Relaxed surfaces of La3TaO7 (Cmcm)

Miller indices refer to the conventional cell with roughly a = 11.2 Å, b = 7.6 Å, c = 7.8 Å. A slab's termination, or an adsorbate's site, needn't be the most stable one. Unless it was free, the lattice is the bulk crystal's, which may come from another functional.

A (101) slab (18 La, 42 O and 6 Ta atoms), relaxed in RPBE with the first 24 atoms held:
66
Lattice="7.7542 0 0 0 13.7667 0 0 0 25.3386" pbc="T T F"
O 4.294 3.392 11.053
O 7.338 10.275 11.053
O 2.441 5.546 11.686
O 1.436 12.429 11.686
O 7.599 2.181 11.9
O 4.033 9.064 11.9
O 5.313 5.797 12.045
O 6.319 12.681 12.045
La 5.507 1.274 12.534
La 6.124 8.157 12.534
La 0 4.522 12.669
Ta 3.877 4.522 12.669
Ta 0 11.406 12.669
La 3.877 11.406 12.669
La 1.63 0.887 12.805
La 2.247 7.77 12.805
O 2.441 3.247 13.293
O 1.436 10.13 13.293
O 0.155 6.863 13.439
O 3.722 13.747 13.439
O 5.313 3.498 13.653
O 6.319 10.382 13.653
O 3.461 5.653 14.286
O 0.416 12.536 14.286
O 3.453 0.825 8.129
O 1.393 10.011 8.434
O 5.381 3.244 8.567
O 6.079 9.958 8.782
O 2.468 3.581 8.853
O 0.064 13.708 8.869
O 3.737 6.946 9.045
O 7.269 7.34 8.963
Ta 3.776 2.271 9.312
La 2.199 13.033 9.31
La 1.636 5.889 9.449
Ta 0 9.168 9.364
La 7.404 2.201 9.481
La 3.581 9.227 9.464
La 5.436 5.401 9.565
La 6.077 12.419 9.66
O 5.454 0.985 10.134
O 7.555 4.605 10.239
O 3.907 11.558 10.187
O 1.441 8.254 10.535
O 2.534 1.216 10.632
O 5.22 7.828 14.706
O 6.313 0.791 14.804
O 0.199 4.439 15.1
O 2.3 8.059 15.205
O 3.847 11.253 15.151
La 1.677 10.392 15.679
La 2.318 3.643 15.774
La 6.118 3.155 15.89
La 0.35 6.843 15.858
La 4.173 13.585 15.874
Ta 3.978 6.774 16.026
La 5.556 9.778 16.028
Ta 0 13.643 15.975
O 4.018 2.098 16.294
O 0.486 1.704 16.376
O 5.286 5.464 16.485
O 7.69 9.103 16.469
O 1.675 12.853 16.557
O 2.374 5.801 16.772
O 6.362 12.8 16.905
O 4.301 8.22 17.209

A (101) slab (18 La, 42 O and 6 Ta atoms), relaxed in RPBE with the first 35 atoms held:
66
Lattice="7.7542 0 0 0 13.7667 0 0 0 25.3386" pbc="T T F"
O 3.453 0.825 6.879
O 1.393 10.011 7.184
O 5.381 3.244 7.317
O 6.079 9.958 7.532
O 2.468 3.581 7.603
O 0.064 13.708 7.619
O 7.269 7.34 7.713
O 3.737 6.946 7.795
Ta 3.776 2.271 8.062
Ta 0 9.168 8.114
La 2.199 13.033 8.06
La 7.404 2.201 8.231
La 1.636 5.889 8.199
La 3.581 9.227 8.214
La 5.436 5.401 8.315
La 6.077 12.419 8.41
O 5.454 0.985 8.884
O 3.907 11.558 8.937
O 7.555 4.605 8.989
O 1.441 8.254 9.285
O 2.534 1.216 9.382
O 4.294 3.392 9.803
O 7.338 10.275 9.803
O 2.441 5.546 10.436
O 1.436 12.429 10.436
O 7.599 2.181 10.65
O 4.033 9.064 10.65
O 5.313 5.797 10.795
O 6.319 12.681 10.795
La 5.507 1.274 11.284
La 6.124 8.157 11.284
La 0 4.522 11.419
Ta 3.877 4.522 11.419
Ta 0 11.406 11.419
La 3.877 11.406 11.419
La 1.657 0.886 11.47
La 2.324 7.736 11.61
O 2.497 3.173 12.137
O 0.15 6.881 12.167
O 1.506 10.284 12.163
O 3.676 13.697 12.292
O 5.42 3.525 12.373
O 6.395 10.352 12.399
O 0.334 12.814 12.908
O 3.465 5.624 12.996
O 5.163 7.867 13.418
O 6.151 0.865 13.642
O 0.198 4.441 13.847
O 2.276 8.002 13.934
O 3.89 11.223 13.923
La 6.102 3.134 14.625
La 2.292 3.588 14.557
La 0.301 6.785 14.604
La 1.795 10.277 14.559
La 4.157 13.597 14.629
Ta 7.724 13.609 14.673
Ta 3.974 6.805 14.771
La 5.616 9.829 14.789
O 0.494 1.666 15.073
O 4.006 2.139 15.144
O 5.36 5.584 15.221
O 7.711 9.044 15.245
O 1.568 12.737 15.299
O 2.403 5.787 15.507
O 6.322 12.675 15.536
O 4.219 8.308 15.911

A (101) slab with OH added as an adsorbate (1 H, 18 La, 43 O and 6 Ta atoms, net moment 0.9 μB), relaxed in RPBE with the first 35 atoms held:
68
Lattice="7.7542 0 0 0 13.7667 0 0 0 25.3386" pbc="T T F"
O 3.453 0.825 6.879
O 1.393 10.011 7.184
O 5.381 3.244 7.317
O 6.079 9.958 7.532
O 2.468 3.581 7.603
O 0.064 13.708 7.619
O 7.269 7.34 7.713
O 3.737 6.946 7.795
Ta 3.776 2.271 8.062
Ta 0 9.168 8.114
La 2.199 13.033 8.06
La 7.404 2.201 8.231
La 1.636 5.889 8.199
La 3.581 9.227 8.214
La 5.436 5.401 8.315
La 6.077 12.419 8.41
O 5.454 0.985 8.884
O 3.907 11.558 8.937
O 7.555 4.605 8.989
O 1.441 8.254 9.285
O 2.534 1.216 9.382
O 4.294 3.392 9.803
O 7.338 10.275 9.803
O 2.441 5.546 10.436
O 1.436 12.429 10.436
O 7.599 2.181 10.65
O 4.033 9.064 10.65
O 5.313 5.797 10.795
O 6.319 12.681 10.795
La 5.507 1.274 11.284
La 6.124 8.157 11.284
La 0 4.522 11.419
Ta 3.877 4.522 11.419
Ta 0 11.406 11.419
La 3.877 11.406 11.419
La 1.619 0.886 11.59
La 2.323 7.751 11.626
O 2.468 3.215 12.059
O 1.473 10.175 12.069
O 0.147 6.858 12.208
O 3.73 13.686 12.285
O 5.37 3.523 12.402
O 6.322 10.341 12.362
O 3.427 5.614 13.01
O 0.334 12.524 13.051
O 5.086 7.871 13.391
O 6.228 0.92 13.646
O 0.192 4.396 13.91
O 3.758 11.23 13.908
O 1.225 1.297 14.013
O 2.273 8.037 13.981
La 2.332 3.551 14.43
La 1.614 10.404 14.454
La 0.295 6.777 14.636
La 4.143 13.626 14.601
La 6.086 3.136 14.705
Ta 0.003 13.62 14.735
Ta 3.959 6.828 14.771
La 5.549 9.906 14.762
O 4.041 2.161 15.196
O 5.375 5.609 15.209
O 7.628 9.038 15.193
O 6.224 12.517 15.31
O 2.402 5.81 15.506
O 1.438 12.657 15.534
O 4.249 8.291 15.94
O 7.347 1.356 16.199
H 7.009 1.02 17.043

A (101) slab with OH added as an adsorbate (1 H, 18 La, 43 O and 6 Ta atoms, net moment 0.9 μB), relaxed in RPBE with the first 35 atoms held:
68
Lattice="7.7542 0 0 0 13.7667 0 0 0 25.3386" pbc="T T F"
O 3.453 0.825 6.879
O 1.393 10.011 7.184
O 5.381 3.244 7.317
O 6.079 9.958 7.532
O 2.468 3.581 7.603
O 0.064 13.708 7.619
O 7.269 7.34 7.713
O 3.737 6.946 7.795
Ta 3.776 2.271 8.062
Ta 0 9.168 8.114
La 2.199 13.033 8.06
La 7.404 2.201 8.231
La 1.636 5.889 8.199
La 3.581 9.227 8.214
La 5.436 5.401 8.315
La 6.077 12.419 8.41
O 5.454 0.985 8.884
O 3.907 11.558 8.937
O 7.555 4.605 8.989
O 1.441 8.254 9.285
O 2.534 1.216 9.382
O 4.294 3.392 9.803
O 7.338 10.275 9.803
O 2.441 5.546 10.436
O 1.436 12.429 10.436
O 7.599 2.181 10.65
O 4.033 9.064 10.65
O 5.313 5.797 10.795
O 6.319 12.681 10.795
La 5.507 1.274 11.284
La 6.124 8.157 11.284
La 0 4.522 11.419
Ta 3.877 4.522 11.419
Ta 0 11.406 11.419
La 3.877 11.406 11.419
La 1.663 0.942 11.589
La 2.285 7.762 11.571
O 2.434 3.336 12.176
O 0.119 6.886 12.152
O 1.45 10.282 12.201
O 3.763 0.001 12.303
O 5.338 3.51 12.375
O 6.306 10.392 12.357
O 0.249 12.734 12.91
O 3.595 5.811 12.96
O 5.195 7.958 13.426
O 0.075 4.483 13.813
O 2.207 7.977 13.883
O 3.822 11.313 13.9
O 6.244 1.067 13.994
O 1.291 1.186 14.141
La 0.157 6.802 14.571
Ta 0.008 13.506 14.59
La 4.128 13.733 14.648
Ta 3.951 6.982 14.725
La 5.687 10.074 14.748
La 1.923 10.153 14.734
La 1.979 3.406 14.809
La 5.893 3.41 14.794
O 3.936 2.244 15.335
O 5.413 5.892 15.316
O 7.683 9.051 15.255
O 6.196 12.536 15.327
O 2.454 5.811 15.398
O 1.33 12.513 15.528
O 3.993 8.612 15.764
O 0.046 3.086 16.342
H 0.061 2.787 17.263

A (101) slab with OH added as an adsorbate (1 H, 18 La, 43 O and 6 Ta atoms, net moment 0.9 μB), relaxed in RPBE with the first 35 atoms held:
68
Lattice="7.7542 0 0 0 13.7667 0 0 0 25.3386" pbc="T T F"
O 3.453 0.825 6.879
O 1.393 10.011 7.184
O 5.381 3.244 7.317
O 6.079 9.958 7.532
O 2.468 3.581 7.603
O 0.064 13.708 7.619
O 7.269 7.34 7.713
O 3.737 6.946 7.795
Ta 3.776 2.271 8.062
Ta 0 9.168 8.114
La 2.199 13.033 8.06
La 7.404 2.201 8.231
La 1.636 5.889 8.199
La 3.581 9.227 8.214
La 5.436 5.401 8.315
La 6.077 12.419 8.41
O 5.454 0.985 8.884
O 3.907 11.558 8.937
O 7.555 4.605 8.989
O 1.441 8.254 9.285
O 2.534 1.216 9.382
O 4.294 3.392 9.803
O 7.338 10.275 9.803
O 2.441 5.546 10.436
O 1.436 12.429 10.436
O 7.599 2.181 10.65
O 4.033 9.064 10.65
O 5.313 5.797 10.795
O 6.319 12.681 10.795
La 5.507 1.274 11.284
La 6.124 8.157 11.284
La 0 4.522 11.419
Ta 3.877 4.522 11.419
Ta 0 11.406 11.419
La 3.877 11.406 11.419
La 1.681 0.875 11.476
La 2.333 7.764 11.644
O 2.476 3.196 12.151
O 0.171 6.91 12.196
O 1.496 10.328 12.2
O 3.682 13.726 12.313
O 5.404 3.53 12.372
O 6.417 10.334 12.386
O 0.278 12.887 12.864
O 3.444 5.658 12.969
O 5.167 7.839 13.459
O 6.181 0.883 13.627
O 3.932 11.175 13.718
O 0.182 4.458 13.852
O 2.328 8.041 14.022
La 2.245 3.554 14.583
La 0.316 6.834 14.613
Ta 7.669 13.726 14.639
La 6.057 3.16 14.651
La 1.866 10.361 14.708
La 4.092 13.478 14.715
Ta 3.995 6.767 14.772
La 5.544 9.862 14.927
O 1.658 12.918 15.04
O 3.964 2.084 15.132
O 0.39 1.756 15.207
O 5.329 5.462 15.195
O 7.708 9.105 15.277
O 2.386 5.764 15.492
O 6.422 12.705 15.569
O 4.374 8.101 16.03
O 3.71 11.108 16.302
H 3.672 10.999 17.266
